Relaxed structures from a DFT study of these cases:
- MoOF4 adsorbed on a full inhibitor layer of bis(dimethylamino)dimethylsilane (bound by SiMe2(NMe2)2 + H* → SiC4H12N* + C2H7N; 1.8 per nm²) on amorphous Al2O3 with 7.2 OH per nm²
- the reaction O-H* + MoOF4 → O-MoOF3* + HF at a full inhibitor layer of bis(dimethylamino)dimethylsilane (bound by SiMe2(NMe2)2 + H* → SiC4H12N* + C2H7N; 1.8 per nm²) on amorphous Al2O3 with 7.2 OH per nm²
- the reaction MoOF4 → MoOF3* + F* at a full inhibitor layer of bis(dimethylamino)dimethylsilane (bound by SiMe2(NMe2)2 + H* → SiC4H12N* + C2H7N; 1.8 per nm²) on amorphous Al2O3 with 7.2 OH per nm²
- the reaction O-[C4H12NSi]* + MoOF4 → O-MoOF3* + [C4H12NSi]F at a full inhibitor layer of bis(dimethylamino)dimethylsilane (bound by SiMe2(NMe2)2 + H* → SiC4H12N* + C2H7N; 1.8 per nm²) on amorphous Al2O3 with 7.2 OH per nm²
- MoOF4 adsorbed on a full inhibitor layer of bis(dimethylamino)dimethylsilane (bound by SiMe2(NMe2)2 + H* → SiC4H12N* + C2H7N; 1.8 per nm²), less one molecule per cell, on amorphous Al2O3 with 7.2 OH per nm²
- the reaction O-H* + MoOF4 → O-MoOF3* + HF at a full inhibitor layer of bis(dimethylamino)dimethylsilane (bound by SiMe2(NMe2)2 + H* → SiC4H12N* + C2H7N; 1.8 per nm²), less one molecule per cell, on amorphous Al2O3 with 7.2 OH per nm²
- the reaction O-[C4H12NSi]* + MoOF4 → O-MoOF3* + [C4H12NSi]F at a full inhibitor layer of bis(dimethylamino)dimethylsilane (bound by SiMe2(NMe2)2 + H* → SiC4H12N* + C2H7N; 1.8 per nm²), less one molecule per cell, on amorphous Al2O3 with 7.2 OH per nm²
- the reaction MoOF4 → MoOF3* + F* at a full inhibitor layer of bis(dimethylamino)dimethylsilane (bound by SiMe2(NMe2)2 + H* → SiC4H12N* + C2H7N; 1.8 per nm²), less one molecule per cell, on amorphous Al2O3 with 7.2 OH per nm²

They can include metastable forms and reference structures, such as a clean host or a free molecule. Learned potentials proposed many of the starting structures, and made any amorphous part.

A slab (Al36C4F3H24MoNO62Si), relaxed in r2SCAN+rVV10 with the first 52 atoms held:
132
Lattice="10.3634 0 0 -0.0736 10.699 0 0 0 27.5" pbc="T T F"
H 0.559 4.656 6
H 9.607 0.713 6.199
H 5.632 10.403 6.731
O 0.467 5.129 6.829
O 9.748 10.666 6.761
H 9.216 6.821 7.071
O 5.081 10.394 7.52
H 5.85 3.325 7.611
H 1.074 0.032 7.696
O 8.667 6.339 7.703
O 9.895 2.857 7.856
O 7.309 9.059 7.923
O 7.394 1.112 8.008
O 5.21 2.731 8.013
O 2.407 3.369 8.13
Al 9.449 4.684 8.081
Al 1.776 5.05 8.104
O 2.843 6.349 8.106
Al 8.641 10.293 8.097
O 1.708 0.529 8.281
Al 1.059 2.227 8.485
Al 5.694 1.061 8.626
O 7.882 4.029 8.639
O 9.609 8.793 8.656
Al 8.473 2.212 8.85
Al 5.698 9.097 8.78
Al 8.071 7.672 8.858
O 3.776 9.044 9.201
Al 3.864 3.176 9.336
O 0.419 4.942 9.326
O 9.387 0.712 9.424
Al 3.141 7.388 9.432
O 4.031 1.361 9.509
O 6.329 7.542 9.528
Al 2.936 10.63 9.5
O 5.972 10.427 9.972
Al 6.879 4.149 10.114
O 0.801 2.328 10.245
O 5.134 4.168 10.174
Al 10.305 8.272 10.16
O 1.593 7.613 10.329
O 9.011 7.104 10.36
O 7.605 2.534 10.503
O 2.728 4.054 10.619
Al 0.226 0.58 10.739
O 4.096 6.629 10.674
Al 0.954 4.024 10.781
O 1.936 10.629 10.955
O 7.274 5.504 11.122
Al 5.875 6.843 11.183
O 9.971 9.604 11.252
Al 4.009 4.947 11.604
Al 5.883 10.123 11.638
Al 8.892 5.931 11.704
O 10.07 4.561 11.96
Al 8.023 1.807 12.097
Al 1.992 7.282 12.083
O 9.743 1.307 12.217
O 6.363 8.451 12.185
O 4.384 10.549 12.487
O 6.882 0.546 12.583
O 2.472 5.654 12.574
O 5.241 5.964 12.612
O 0.284 7.447 12.685
Al 2.549 10.406 12.683
O 4.486 3.601 12.809
Al 10.097 9.155 12.902
O 2.756 8.534 13.063
O 2.286 1.475 13.215
O 7.612 3.09 13.216
O 8.625 5.929 13.515
O 0.904 10.233 13.531
Al 0.416 1.216 13.75
Al 3.488 2.546 13.789
Al 6 3.346 13.801
Al 9.708 4.377 13.832
Al 7.065 8.521 13.857
O 8.812 8.628 13.949
Al 5.333 0.237 14.032
Al 2.258 5.423 14.314
Al 5.142 6.159 14.31
O 0.16 2.887 14.368
O 5.048 1.916 14.497
Al 9.958 7.068 14.464
O 0.554 5.532 14.568
O 2.574 3.726 14.795
O 6.499 7.157 14.782
O 6.574 9.98 14.791
O 9.36 0.818 14.907
H 1.634 3.352 14.862
O 6.036 4.729 14.926
O 3.51 6.574 14.86
Al 2.846 8.367 14.937
O 3.819 10.05 14.879
Al 7.643 5.655 15.106
O 0.997 8.058 15.194
O 8.64 4.179 15.386
Al 9.142 2.498 15.639
Al 7.988 10.633 15.679
F 1.68 1.094 15.85
H 3.725 10.257 15.823
O 8.846 6.785 15.935
H 0.909 8.194 16.147
O 7.617 1.604 16.318
H 8.543 7.63 16.336
O 3.041 8.543 16.691
O 8.345 9.396 16.835
H 6.921 1.912 16.899
O 10.229 2.372 17.117
H 5.209 6.081 17.15
H 1.932 4.21 17.496
H 9.045 9.574 17.471
Mo 1.176 1.334 17.704
H 0.177 5.893 17.693
H 5.804 7.669 17.651
F 3.05 1.426 17.831
H 3.62 4.649 17.773
C 5.095 6.872 17.895
N 2.244 6.229 17.957
Si 3.357 7.564 17.953
O 0.483 10.494 17.956
C 2.601 4.837 18.11
H 0.607 7.529 18.211
C 0.86 6.47 18.327
H 5.384 6.45 18.861
H 2.507 4.481 19.147
F 1.185 2.026 19.419
H 0.658 6.206 19.377
H 3.803 9.488 19.442
C 3.153 8.61 19.486
H 2.127 8.973 19.584
H 3.397 8.055 20.395

A slab (Al36C4F4H25MoNO62Si), relaxed in r2SCAN+rVV10 with the first 52 atoms held:
134
Lattice="10.3634 0 0 -0.0736 10.699 0 0 0 27.5" pbc="T T F"
H 0.559 4.656 6
H 9.607 0.713 6.199
H 5.632 10.403 6.731
O 0.467 5.129 6.829
O 9.748 10.666 6.761
H 9.216 6.821 7.071
O 5.081 10.394 7.52
H 5.85 3.325 7.611
H 1.074 0.032 7.696
O 8.667 6.339 7.703
O 9.895 2.857 7.856
O 7.309 9.059 7.923
O 7.394 1.112 8.008
O 5.21 2.731 8.013
O 2.407 3.369 8.13
Al 9.449 4.684 8.081
Al 1.776 5.05 8.104
O 2.843 6.349 8.106
Al 8.641 10.293 8.097
O 1.708 0.529 8.281
Al 1.059 2.227 8.485
Al 5.694 1.061 8.626
O 7.882 4.029 8.639
O 9.609 8.793 8.656
Al 8.473 2.212 8.85
Al 5.698 9.097 8.78
Al 8.071 7.672 8.858
O 3.776 9.044 9.201
Al 3.864 3.176 9.336
O 0.419 4.942 9.326
O 9.387 0.712 9.424
Al 3.141 7.388 9.432
O 4.031 1.361 9.509
O 6.329 7.542 9.528
Al 2.936 10.63 9.5
O 5.972 10.427 9.972
Al 6.879 4.149 10.114
O 0.801 2.328 10.245
O 5.134 4.168 10.174
Al 10.305 8.272 10.16
O 1.593 7.613 10.329
O 9.011 7.104 10.36
O 7.605 2.534 10.503
O 2.728 4.054 10.619
Al 0.226 0.58 10.739
O 4.096 6.629 10.674
Al 0.954 4.024 10.781
O 1.936 10.629 10.955
O 7.274 5.504 11.122
Al 5.875 6.843 11.183
O 9.971 9.604 11.252
Al 4.009 4.947 11.604
Al 5.917 10.121 11.643
Al 8.883 5.945 11.72
O 10.043 4.551 11.956
Al 8.037 1.814 12.078
Al 1.992 7.263 12.079
O 9.765 1.338 12.205
O 6.375 8.427 12.187
O 4.401 10.521 12.477
O 6.946 0.534 12.557
O 2.472 5.645 12.572
O 5.236 5.972 12.624
O 0.253 7.422 12.649
O 4.522 3.551 12.746
Al 2.561 10.379 12.693
Al 10.085 9.132 12.898
O 2.731 8.524 13.057
O 7.658 3.115 13.186
O 2.31 1.425 13.314
O 0.882 10.219 13.531
O 8.602 5.942 13.562
Al 0.418 1.203 13.699
Al 3.491 2.592 13.813
Al 6.017 3.306 13.755
Al 9.645 4.349 13.807
Al 7.044 8.452 13.864
O 8.797 8.628 13.967
Al 5.264 0.186 14.058
Al 2.272 5.363 14.324
Al 5.131 6.117 14.331
O 0.297 2.903 14.354
Al 9.979 7.016 14.405
O 5.06 1.886 14.48
O 0.543 5.492 14.524
H 1.231 3.251 14.661
O 6.556 9.943 14.745
O 2.636 3.741 14.794
O 9.403 0.894 14.888
O 6.018 4.668 14.897
O 3.502 6.581 14.869
O 6.503 7.108 14.856
Al 2.831 8.344 14.95
O 3.789 10 14.897
O 0.973 8.026 15.138
O 8.669 4.122 15.348
Al 7.583 5.575 15.252
Al 8.022 10.617 15.536
Al 9.132 2.466 15.837
H 3.721 10.408 15.847
O 8.942 6.881 16.015
H 0.901 8.161 16.094
H 8.649 7.851 16.211
O 7.56 1.503 16.26
H 2.348 1.773 16.593
O 8.52 9.353 16.637
O 2.808 8.437 16.737
H 1.554 0.194 16.757
H 6.796 1.763 16.776
C 2.268 0.879 17.221
F 7.411 5.402 17.18
H 4.656 2.044 17.267
O 9.987 2.389 17.322
F 0.064 5.162 17.346
H 5.824 8.884 17.347
N 3.582 0.238 17.358
H 0.221 3.093 17.567
H 8.31 9.385 17.572
C 4.548 1.171 17.925
H 5.517 0.681 18.044
Si 3.461 9.256 17.953
Mo 9.041 6.113 18.097
H 1.851 1.189 18.185
C 5.218 8.73 18.246
F 7.911 7.517 18.545
H 5.232 7.657 18.451
F -0.017 7.291 18.645
H 4.24 1.543 18.912
H 5.706 9.224 19.088
H 1.413 9.479 19.327
O 8.774 5.106 19.386
C 2.44 9.152 19.502
H 2.396 8.126 19.872
H 2.863 9.775 20.295

A slab (Al36C4F4H25MoNO62Si), relaxed in r2SCAN+rVV10 with the first 52 atoms held:
134
Lattice="10.3634 0 0 -0.0736 10.699 0 0 0 27.5" pbc="T T F"
H 0.559 4.656 6
H 9.607 0.713 6.199
H 5.632 10.403 6.731
O 0.467 5.129 6.829
O 9.748 10.666 6.761
H 9.216 6.821 7.071
O 5.081 10.394 7.52
H 5.85 3.325 7.611
H 1.074 0.032 7.696
O 8.667 6.339 7.703
O 9.895 2.857 7.856
O 7.309 9.059 7.923
O 7.394 1.112 8.008
O 5.21 2.731 8.013
O 2.407 3.369 8.13
Al 9.449 4.684 8.081
Al 1.776 5.05 8.104
O 2.843 6.349 8.106
Al 8.641 10.293 8.097
O 1.708 0.529 8.281
Al 1.059 2.227 8.485
Al 5.694 1.061 8.626
O 7.882 4.029 8.639
O 9.609 8.793 8.656
Al 8.473 2.212 8.85
Al 5.698 9.097 8.78
Al 8.071 7.672 8.858
O 3.776 9.044 9.201
Al 3.864 3.176 9.336
O 0.419 4.942 9.326
O 9.387 0.712 9.424
Al 3.141 7.388 9.432
O 4.031 1.361 9.509
O 6.329 7.542 9.528
Al 2.936 10.63 9.5
O 5.972 10.427 9.972
Al 6.879 4.149 10.114
O 0.801 2.328 10.245
O 5.134 4.168 10.174
Al 10.305 8.272 10.16
O 1.593 7.613 10.329
O 9.011 7.104 10.36
O 7.605 2.534 10.503
O 2.728 4.054 10.619
Al 0.226 0.58 10.739
O 4.096 6.629 10.674
Al 0.954 4.024 10.781
O 1.936 10.629 10.955
O 7.274 5.504 11.122
Al 5.875 6.843 11.183
O 9.971 9.604 11.252
Al 4.009 4.947 11.604
Al 8.887 5.929 11.694
Al 5.912 10.134 11.665
O 10.054 4.546 11.95
Al 8.046 1.802 12.071
Al 1.987 7.262 12.088
O 9.783 1.349 12.208
O 6.349 8.431 12.19
O 7.049 0.462 12.521
O 2.473 5.643 12.576
O 5.237 5.952 12.609
O 4.408 10.505 12.592
O 0.27 7.44 12.676
Al 2.536 10.384 12.687
O 4.533 3.544 12.754
Al 10.07 9.135 12.895
O 2.73 8.534 13.08
O 7.633 3.086 13.183
O 2.312 1.406 13.332
O 8.612 5.932 13.499
O 0.866 10.22 13.538
Al 0.397 1.205 13.714
Al 3.495 2.582 13.795
Al 6.018 3.294 13.786
Al 9.678 4.364 13.804
Al 7.046 8.511 13.859
O 8.794 8.633 13.959
Al 5.187 0.144 14.21
Al 2.266 5.349 14.335
Al 5.136 6.124 14.307
O 0.305 2.913 14.353
Al 9.956 7.043 14.449
O 5.043 1.872 14.501
O 0.545 5.517 14.522
H 1.248 3.247 14.661
O 2.635 3.724 14.773
O 3.504 6.578 14.832
O 6.482 7.142 14.796
O 6.561 9.978 14.807
O 9.399 0.924 14.936
O 6.046 4.698 14.903
Al 2.812 8.303 14.935
Al 7.638 5.63 15.082
O 3.742 9.941 15.098
O 0.977 8.066 15.21
O 8.647 4.14 15.319
Al 8.029 10.646 15.639
Al 9.144 2.522 15.854
O 8.854 6.739 15.922
H 3.619 10.309 16.045
H 0.762 8.174 16.157
H 8.572 7.58 16.342
O 7.587 1.555 16.359
H 1.55 0.811 16.495
H 3.398 2.31 16.572
O 2.993 8.158 16.813
O 8.459 9.402 16.764
H 7.128 1.728 17.182
O 2.059 5.622 17.226
O 10.037 2.583 17.32
H 4.886 1.871 17.404
H 9.14 9.518 17.43
C 1.863 0.403 17.461
N 3.334 0.427 17.538
C 3.796 1.827 17.464
H 0.117 3.402 17.547
H 5.541 8.972 17.532
H 1.422 10.082 17.55
F 0.702 7.915 17.898
Mo 2.418 7.023 18.07
H 1.387 1.028 18.222
H 3.462 2.417 18.327
H 6.374 10.29 18.358
C 5.59 9.536 18.465
F 4.124 6.651 18.726
Si 3.972 10.293 18.91
H 5.917 8.852 19.25
F 2.925 9.106 19.293
F 1.791 6.737 19.812
H 4.895 1.423 20.348
C 4.119 0.659 20.421
H 3.17 1.167 20.604
H 4.343 0.043 21.295

A slab (Al36F3H13MoO62), relaxed in r2SCAN+rVV10 with the first 52 atoms held:
115
Lattice="10.3634 0 0 -0.0736 10.699 0 0 0 27.5" pbc="T T F"
H 0.559 4.656 6
H 9.607 0.713 6.199
H 5.632 10.403 6.731
O 0.467 5.129 6.829
O 9.748 10.666 6.761
H 9.216 6.821 7.071
O 5.081 10.394 7.52
H 5.85 3.325 7.611
H 1.074 0.032 7.696
O 8.667 6.339 7.703
O 9.895 2.857 7.856
O 7.309 9.059 7.923
O 7.394 1.112 8.008
O 5.21 2.731 8.013
O 2.407 3.369 8.13
Al 9.449 4.684 8.081
Al 1.776 5.05 8.104
O 2.843 6.349 8.106
Al 8.641 10.293 8.097
O 1.708 0.529 8.281
Al 1.059 2.227 8.485
Al 5.694 1.061 8.626
O 7.882 4.029 8.639
O 9.609 8.793 8.656
Al 8.473 2.212 8.85
Al 5.698 9.097 8.78
Al 8.071 7.672 8.858
O 3.776 9.044 9.201
Al 3.864 3.176 9.336
O 0.419 4.942 9.326
O 9.387 0.712 9.424
Al 3.141 7.388 9.432
O 4.031 1.361 9.509
O 6.329 7.542 9.528
Al 2.936 10.63 9.5
O 5.972 10.427 9.972
Al 6.879 4.149 10.114
O 0.801 2.328 10.245
O 5.134 4.168 10.174
Al 10.305 8.272 10.16
O 1.593 7.613 10.329
O 9.011 7.104 10.36
O 7.605 2.534 10.503
O 2.728 4.054 10.619
Al 0.226 0.58 10.739
O 4.096 6.629 10.674
Al 0.954 4.024 10.781
O 1.936 10.629 10.955
O 7.274 5.504 11.122
Al 5.875 6.843 11.183
O 9.971 9.604 11.252
Al 4.009 4.947 11.604
Al 5.882 10.114 11.641
Al 8.891 5.932 11.701
O 10.059 4.55 11.95
Al 8.009 1.817 12.091
Al 1.992 7.259 12.078
O 9.738 1.324 12.212
O 6.375 8.452 12.2
O 4.389 10.524 12.521
O 6.873 0.553 12.582
O 2.489 5.65 12.582
O 5.237 5.973 12.62
O 0.28 7.426 12.66
Al 2.549 10.41 12.677
O 4.521 3.565 12.77
Al 10.104 9.125 12.894
O 2.734 8.543 13.045
O 7.621 3.117 13.179
O 2.32 1.425 13.33
O 8.621 5.928 13.509
O 0.882 10.234 13.529
Al 0.391 1.212 13.716
Al 3.499 2.592 13.836
Al 6.013 3.338 13.792
Al 9.691 4.373 13.814
Al 7.079 8.517 13.885
O 8.828 8.614 13.948
Al 5.387 0.243 14.031
O 0.321 2.926 14.317
Al 2.279 5.359 14.337
Al 5.145 6.15 14.324
O 5.07 1.904 14.504
O 0.56 5.526 14.531
Al 9.97 7.048 14.456
H 1.257 3.253 14.653
O 2.642 3.743 14.804
O 6.499 7.155 14.808
O 6.641 10.006 14.806
O 9.402 0.936 14.935
O 6.055 4.724 14.917
O 3.506 6.601 14.865
Al 2.838 8.329 14.881
O 3.907 9.911 14.955
Al 7.657 5.634 15.103
O 1.005 8.08 15.173
O 8.664 4.135 15.334
Al 8.067 10.66 15.701
Al 9.188 2.524 15.887
O 8.873 6.748 15.928
H 3.934 10.094 15.904
H 0.759 8.34 16.084
O 7.64 1.565 16.422
H 8.596 7.591 16.353
O 3.009 8.431 16.773
O 8.487 9.383 16.781
H 7.136 1.738 17.217
O 10.202 2.501 17.26
H 9.175 9.473 17.445
H 0.332 3.271 17.543
O 1.945 5.969 17.6
F 0.681 8.347 17.812
Mo 2.391 7.484 18.149
F 4.074 7.132 18.844
F 1.916 7.894 19.899
